Relaxed structures from a DFT study of the aqueous equilibrium [CeF2(H2O)6]⁺ ⇌ [CeF2(OH)(H2O)3] + 2 H2O + H⁺

They can include metastable forms and fragments. Learned potentials proposed many of the starting structures.

A dissolved species (1 Ce, 2 F, 4 H and 2 O atoms, charge +1, doublet), relaxed in B3LYP-D4 in a continuum of water:
9
pbc="F F F"
Ce -0.608 -0.813 0.089
F -0.657 -2.863 -0.621
F -1.607 -0.85 2.004
O 1.685 -0.325 1.012
O -1.187 1.28 -1.296
H 1.814 0.479 1.541
H 2.458 -0.383 0.427
H -0.981 2.156 -0.929
H -0.917 1.319 -2.228

A dissolved species (1 Ce, 2 F, 6 H and 3 O atoms, charge +1, doublet), relaxed in B3LYP-D4 in a continuum of water:
12
pbc="F F F"
Ce 0.661 -0.098 -0.663
F 2.296 -1.429 -0.095
F 0.968 0.468 -2.743
O -1.435 0.956 0.462
O -1.111 -1.939 -0.916
O 1.627 1.704 0.905
H 2.216 1.415 1.622
H -1.598 -2.208 -0.12
H -2.298 0.642 0.145
H -1.495 0.93 1.431
H 1.007 2.328 1.316
H -0.84 -2.768 -1.345

A dissolved species (1 Ce, 2 F, 6 H and 3 O atoms, charge +1, doublet), relaxed in B3LYP-D4 in a continuum of water:
12
pbc="F F F"
Ce 0.56 -0.56 -0.387
F 1.349 0.333 -2.209
F 1.512 -2.509 -0.145
O -1.15 0.768 1.029
O 2.233 0.907 0.892
O -1.639 -1.14 -1.602
H 2.321 1.832 0.61
H -2.046 0.414 1.145
H -2.283 -1.684 -1.12
H -0.89 1.106 1.901
H -2.152 -0.404 -1.974
H 2.186 0.936 1.861

A dissolved species (1 Ce, 2 F, 6 H and 3 O atoms, charge +1, doublet), relaxed in B3LYP-D4 in a continuum of water:
12
pbc="F F F"
Ce -0.952 0.203 -0.122
F -2.527 0.511 -1.594
F -1.919 0.47 1.816
O 1.435 -0.107 -1.137
O -0.791 -2.293 0.428
O 0.295 2.405 0.359
H 2.189 -0.038 -0.529
H 1.59 -0.921 -1.641
H -0.404 -2.889 -0.232
H -0.399 -2.554 1.277
H 0.246 2.771 1.257
H 1.235 2.442 0.117

A dissolved species (1 Ce, 2 F, 10 H and 5 O atoms, charge +1, doublet), relaxed in B3LYP-D4 in a continuum of water:
18
pbc="F F F"
Ce -0.022 -0.44 0.864
F 1.51 -1.11 2.303
F -1.691 -1.344 2.002
O -0.594 -2.497 -0.622
O -0.678 0.719 -1.428
O 1.394 1.798 0.985
O 1.98 -0.818 -0.843
O -1.524 1.61 1.516
H -0.181 -2.531 -1.499
H -1.528 -2.716 -0.767
H -0.9 0.108 -2.149
H -1.428 1.332 -1.377
H 2.311 1.688 0.688
H 1.049 2.537 0.459
H 2.348 -1.713 -0.912
H 1.806 -0.547 -1.758
H -1.37 2.457 1.069
H -2.483 1.466 1.468

A dissolved species (1 Ce, 2 F, 12 H and 6 O atoms, charge +1, doublet), relaxed in B3LYP-D4 in a continuum of water:
21
pbc="F F F"
Ce 0.116 -0.351 -0.76
F 0.483 -2.418 -1.48
F -0.231 0.286 -2.857
O 0.492 0.981 1.612
O 1.822 1.645 -1.217
O -2.35 -1.301 -1.014
O -0.489 -1.71 1.488
O 2.551 -0.938 0.062
O -1.648 1.609 -0.353
H 1.4 0.925 1.949
H 0.303 1.931 1.565
H 2.282 2.011 -0.445
H 1.414 2.409 -1.653
H -2.446 -2.246 -0.816
H -3.003 -0.858 -0.449
H -0.536 -1.012 2.162
H -1.361 -2.134 1.497
H 3.004 -0.297 0.633
H 2.642 -1.791 0.515
H -2.047 1.628 0.531
H -2.398 1.631 -0.967

A dissolved species (1 Ce, 2 F, 10 H and 5 O atoms, charge +1, doublet), relaxed in B3LYP-D4 in a continuum of water:
18
pbc="F F F"
Ce 0.322 0.748 0.527
F -0.823 2.348 1.53
F 2.306 1.448 1.218
O -1.53 1.035 -1.356
O -1.768 -0.701 1.305
O 1.04 -1.039 2.285
O 0.752 -1.463 -0.85
O 1.363 1.765 -1.628
H -2.352 0.571 -1.134
H 0.356 -1.509 -1.735
H 2.314 1.627 -1.765
H -2.002 -1.446 0.729
H 1.958 -1.351 2.252
H 0.498 -1.839 2.365
H -1.304 0.731 -2.25
H -2.591 -0.199 1.413
H 0.51 -2.299 -0.421
H 0.951 1.574 -2.486

A dissolved species (1 Ce, 2 F, 10 H and 5 O atoms, charge +1, doublet), relaxed in B3LYP-D4 in a continuum of water:
18
pbc="F F F"
Ce 0.114 -0.802 0.201
F -0.944 -2.336 1.383
F 2.022 -1.897 -0.06
O 1.134 1.355 -0.92
O 1.631 0.036 2.131
O -1.272 0.925 1.658
O -2.108 -0.074 -1.063
O -0.052 -1.88 -2.175
H 2.593 -0.034 2.027
H -1.185 0.828 2.62
H 0.525 1.941 -1.397
H 0.771 -2.092 -2.642
H -2.042 0.218 -1.986
H 1.635 1.939 -0.328
H -2.572 0.643 -0.602
H -1.07 1.857 1.482
H 1.473 0.91 2.523
H -0.654 -1.536 -2.853

A dissolved species (1 Ce, 2 F, 12 H and 6 O atoms, charge +1, doublet), relaxed in B3LYP-D4 in a continuum of water:
21
pbc="F F F"
Ce -0.027 -0.06 0.655
F 1.003 1.25 2.124
F -1.197 -1.277 2.098
O 1.673 -1.869 1.583
O -2.314 -0.483 -0.67
O 0.314 -1.803 -1.323
O -0.132 1.657 -1.385
O 2.422 0.211 -0.425
O -1.814 1.796 1.308
H -2.416 0.043 -1.48
H 2.444 0.166 -1.394
H 1.345 -2.78 1.639
H -2.502 1.962 0.644
H 0.693 2.147 -1.531
H 1.024 -2.453 -1.205
H -1.454 2.67 1.523
H -3.119 -0.308 -0.157
H 2.883 1.035 -0.203
H -0.476 -2.326 -1.535
H 2.463 -1.916 1.02
H -0.814 2.34 -1.285

A dissolved species (1 Ce, 2 F, 10 H and 5 O atoms, charge +1, doublet), relaxed in B3LYP-D4 in a continuum of water:
18
pbc="F F F"
Ce 0.572 -0.676 0.124
F 1.47 -1.96 -1.436
F 1.355 -1.688 1.917
O -1.525 -0.156 1.711
O -1.388 -2.264 -0.52
O 0.791 1.64 1.437
O -0.927 0.91 -1.388
O 2.667 0.678 -0.648
H -2.297 -1.979 -0.338
H -1.849 -0.902 2.24
H 2.737 1.626 -0.454
H 0.888 2.446 0.906
H -1.043 0.632 -2.311
H -1.41 -2.657 -1.407
H -0.045 1.752 1.919
H -2.309 0.18 1.247
H 2.97 0.578 -1.564
H -0.656 1.84 -1.438

A dissolved species (1 Ce, 2 F, 8 H and 4 O atoms, charge +1, doublet), relaxed in B3LYP-D4 in a continuum of water:
15
pbc="F F F"
Ce 0.699 0.784 -0.082
F 2.308 1.118 -1.54
F 0.79 2.526 1.254
O 1.737 -0.725 1.745
O -1.107 1.645 -1.706
O 0.426 -1.663 -1.031
O -1.568 0.114 1.08
H 0.463 -1.76 -1.996
H -2.024 1.367 -1.548
H 1.56 -1.677 1.669
H -1.928 -0.759 0.854
H -1.571 0.144 2.05
H 1.551 -0.502 2.671
H -0.963 1.532 -2.66
H -0.372 -2.145 -0.759

A dissolved species (1 Ce, 2 F, 14 H and 7 O atoms, charge +1, doublet), relaxed in B3LYP-D4 in a continuum of water:
24
pbc="F F F"
Ce -0.208 0.273 0.044
F -1.507 2.018 0.469
F 2.08 0.034 -0.691
O 1.5 1.807 1.342
O 0.398 -1.588 -1.93
O -2.111 0.028 -1.753
O -1.575 -1.926 0.527
O 1.4 -1.386 1.458
O 0.521 1.829 -1.973
O -0.996 0.126 2.58
H 1.346 2.764 1.312
H 2.295 1.655 0.802
H 1.311 -1.282 -1.749
H 0.368 -2.504 -1.613
H -2.363 0.857 -2.19
H -1.754 -0.534 -2.461
H -2.328 -2.048 -0.072
H -1.966 -1.847 1.412
H 1.184 -2.327 1.365
H 2.091 -1.212 0.789
H 0.5 2.788 -1.83
H 1.461 1.575 -1.92
H -1.348 0.984 2.865
H -0.296 -0.085 3.218

A dissolved species (1 Ce, 2 F, 6 H and 3 O atoms, charge +1, doublet), relaxed in B3LYP-D4 in a continuum of water:
12
pbc="F F F"
Ce 0.445 0.792 -0.161
F -0.598 2.622 -0.717
F 2.571 1.257 -0.05
O 0.311 -0.21 -2.526
O -0.207 1.047 2.311
O -0.71 -1.481 0.328
H -0.575 -0.366 -2.892
H 0.81 -1.024 -2.705
H -1.147 0.948 2.535
H 0.268 0.496 2.956
H -0.606 -1.868 1.212
H -0.561 -2.213 -0.292

A dissolved species with 12 outer waters (1 Ce, 2 F, 36 H and 18 O atoms, charge +1, doublet), relaxed in B3LYP-D4 in a continuum of water:
57
pbc="F F F"
Ce 0.584 -1.009 2.231
F 1.398 -0.093 4.073
F -0.16 -2.862 3.201
O 2.368 -2.78 1.426
O -1.973 -0.541 2.32
O -0.187 -1.718 -0.165
O 0.923 0.524 -1.265
O 2.808 -0.076 0.967
O 0.229 1.463 1.264
H -2.408 -0.951 1.541
H 2.486 0.29 0.125
H 2.077 -3.242 0.609
H -0.714 1.745 1.374
H 0.446 -0.279 -0.94
H 0.293 -2.506 -0.518
H 0.408 1.359 0.303
H -2.174 0.422 2.251
H 3.206 0.683 1.465
H -1.157 -1.863 -0.25
H 3.014 -2.12 1.114
H 0.411 0.81 -2.049
O -2.893 -1.547 -0.136
H -3.633 -2.095 -0.438
H -2.918 -0.712 -0.664
O -3.856 2.985 -0.108
H -3.629 3.841 -0.501
H -3.413 2.315 -0.68
O 2.311 -1.469 -2.666
H 2.057 -0.646 -2.19
H 3.087 -1.25 -3.202
O -0.856 0.726 -3.483
H -0.945 1.203 -4.321
H -0.718 -0.221 -3.713
O 0.172 -4.848 -3.19
H -0.103 -3.949 -3.471
H -0.656 -5.311 -2.99
O -1.045 3.912 3.77
H -0.126 3.845 3.421
H -1.265 4.854 3.719
O -0.299 -2.024 -3.528
H -0.717 -2.054 -2.652
H 0.652 -1.86 -3.327
O -2.272 2.177 2.014
H -2.855 2.592 1.337
H -1.969 2.88 2.637
O 1.545 -3.626 -1.095
H 1.971 -2.945 -1.662
H 1.072 -4.213 -1.729
O -2.445 0.905 -1.256
H -1.714 1 -0.624
H -1.989 0.877 -2.133
O 1.479 3.454 2.584
H 1.054 2.756 2.018
H 1.618 4.21 1.993
O 3.823 1.944 2.499
H 4.535 2.466 2.098
H 3.064 2.569 2.588

A dissolved species with 12 outer waters (1 Ce, 2 F, 36 H and 18 O atoms, charge +1, doublet), relaxed in B3LYP-D4 in a continuum of water:
57
pbc="F F F"
Ce 0.222 -0.263 0.94
F 1.27 1.259 2.357
F -0.872 -1.192 2.77
O 1.917 -1.885 2.097
O -2.12 -1.055 -0.014
O 0.598 -2.138 -0.871
O 0.1 1.394 -1.003
O 2.718 -0.065 -0.158
O -1.633 1.5 1.537
H -2.506 -0.511 -0.758
H 2.695 0.341 -1.053
H 1.478 -2.544 2.682
H -2.189 1.844 0.804
H 0.835 1.351 -1.653
H 1.473 -2.563 -0.731
H -1.222 2.303 1.919
H -2.776 -1.03 0.72
H 3.256 0.53 0.416
H -0.092 -2.843 -0.797
H 2.448 -2.392 1.451
H -0.052 2.349 -0.816
O 3.206 -2.705 -0.229
H 3.992 -3.092 -0.64
H 3.287 -1.722 -0.305
O 0.688 -1.25 -3.442
H 0.945 -1.983 -4.021
H 0.627 -1.629 -2.527
O 2.207 0.86 -2.693
H 2.645 1.397 -3.37
H 1.774 0.101 -3.154
O -3.49 -1.112 2.39
H -2.55 -1.183 2.686
H -3.886 -1.974 2.587
O 0.273 -3.324 3.795
H -0.304 -2.586 3.477
H -0.114 -4.13 3.421
O -3.159 0.447 -1.974
H -2.553 0.43 -2.754
H -3.072 1.344 -1.584
O -0.459 4.014 -0.345
H -0.206 4.037 0.61
H -0.031 4.774 -0.765
O -2.918 2.825 -0.564
H -3.677 3.395 -0.366
H -2.129 3.416 -0.585
O -1.649 -3.65 -0.681
H -1.737 -4.204 0.109
H -1.982 -2.758 -0.411
O 3.816 1.591 1.728
H 2.905 1.513 2.106
H 4.395 1.138 2.36
O -1.491 0.268 -4.163
H -0.709 -0.284 -3.919
H -1.121 1.13 -4.408
O 0.088 3.591 2.29
H 0.665 2.795 2.415
H 0.175 4.132 3.089

A dissolved species with 12 outer waters (1 Ce, 2 F, 38 H and 19 O atoms, charge +1, doublet), relaxed in B3LYP-D4 in a continuum of water:
60
pbc="F F F"
Ce -0.33 1.214 0.193
F -1.074 3.16 0.93
F -1.916 1.226 -1.447
O -1.588 -0.966 -2.828
O 1.81 2.668 0.828
O -0.751 -1.458 -0.276
O 1.872 -0.204 -0.673
O 0.536 0.044 2.418
O -2.562 0.565 1.43
O 0.762 2.263 -2.017
H -1.825 -0.103 -2.399
H -2.417 -1.506 -2.809
H 2.651 2.349 0.429
H 1.715 3.619 0.567
H -0.91 -1.452 -1.254
H 0.031 -2.009 -0.13
H 2.689 0.343 -0.626
H 1.685 -0.337 -1.627
H 1.192 0.642 2.863
H 1.063 -0.749 2.167
H -2.376 0.322 2.368
H -2.98 -0.24 1.047
H 1.684 2.474 -1.8
H 0.816 1.498 -2.639
O 0.968 -0.163 -3.311
H 0.077 -0.581 -3.325
H 1.38 -0.36 -4.165
O 1.421 5.266 0.085
H 2.217 5.708 -0.247
H 0.819 5.196 -0.696
O -3.398 -1.859 0.292
H -2.424 -1.933 0.181
H -3.649 -2.536 0.961
O 4.049 1.337 -0.046
H 4.852 1.563 -0.539
H 4.335 0.846 0.763
O -3.602 -5.068 -3.074
H -3.507 -5.658 -2.309
H -2.788 -5.204 -3.584
O 4.298 -0.099 2.265
H 3.698 -0.851 2.041
H 5.102 -0.492 2.636
O 2.322 -1.82 1.426
H 2.185 -1.424 0.528
H 2.325 -2.782 1.313
O -0.308 4.811 -2.015
H -0.01 3.888 -2.177
H -0.118 5.289 -2.836
O -1.698 -0.172 3.96
H -0.82 -0.208 3.508
H -1.913 -1.092 4.175
O -3.912 -2.364 -2.411
H -3.831 -2.267 -1.434
H -3.798 -3.323 -2.594
O -4.191 -3.734 2.176
H -3.588 -3.785 2.934
H -4.205 -4.635 1.817
O 2.459 1.74 3.355
H 3.202 1.152 3.099
H 2.275 2.254 2.535

A dissolved species with 12 outer waters (1 Ce, 2 F, 38 H and 19 O atoms, charge +1, doublet), relaxed in B3LYP-D4 in a continuum of water:
60
pbc="F F F"
Ce 0.333 0.589 0.276
F 0.094 2.239 1.914
F -1.41 1.135 -1.14
O -0.443 0.1 -3.412
O 2.895 1.098 0.747
O -0.399 -1.763 -0.502
O 1.751 -0.253 -1.717
O 1.338 -0.913 2.229
O -1.805 -0.184 1.612
O 0.951 2.792 -0.983
H -0.901 0.458 -2.616
H -0.891 -0.759 -3.596
H 3.373 1.267 -0.095
H 2.925 1.94 1.257
H -1.357 -1.934 -0.681
H -0.08 -2.492 0.07
H 2.551 0.287 -1.904
H 1.138 -0.171 -2.483
H 2.225 -0.562 2.402
H 0.85 -0.883 3.093
H -1.918 0.342 2.43
H -1.77 -1.116 1.919
H 1.866 3.061 -0.813
H 0.87 2.744 -1.966
O 3.451 3.098 -3.719
H 2.495 2.889 -3.844
H 3.87 2.899 -4.57
O 0.693 -3.437 1.423
H 1.175 -2.641 1.749
H 1.318 -4.176 1.445
O -1.833 -2.306 -3.657
H -2.262 -2.39 -2.776
H -1.237 -3.068 -3.715
O -3.853 -3.229 1.303
H -4.034 -4.179 1.363
H -3.097 -3.072 1.913
O -3.025 -2.196 -1.116
H -3.437 -1.297 -1.12
H -3.362 -2.639 -0.3
O -1.439 1.449 3.864
H -0.845 1.908 3.215
H -1.923 2.135 4.345
O 2.447 3.422 2.175
H 2.724 3.444 3.103
H 1.522 3.072 2.184
O 0.759 2.551 -3.735
H 0.168 3.171 -4.19
H 0.351 1.662 -3.846
O 4.028 1.293 -1.788
H 4.869 0.853 -1.98
H 3.903 1.975 -2.5
O -1.588 -2.739 2.832
H -0.812 -3.138 2.379
H -1.201 -2.205 3.56
O -3.927 0.392 -1.136
H -3.003 0.749 -1.156
H -4.32 0.652 -1.983
O -0.228 -0.907 4.46
H -0.677 -0.027 4.424
H 0.142 -0.99 5.351
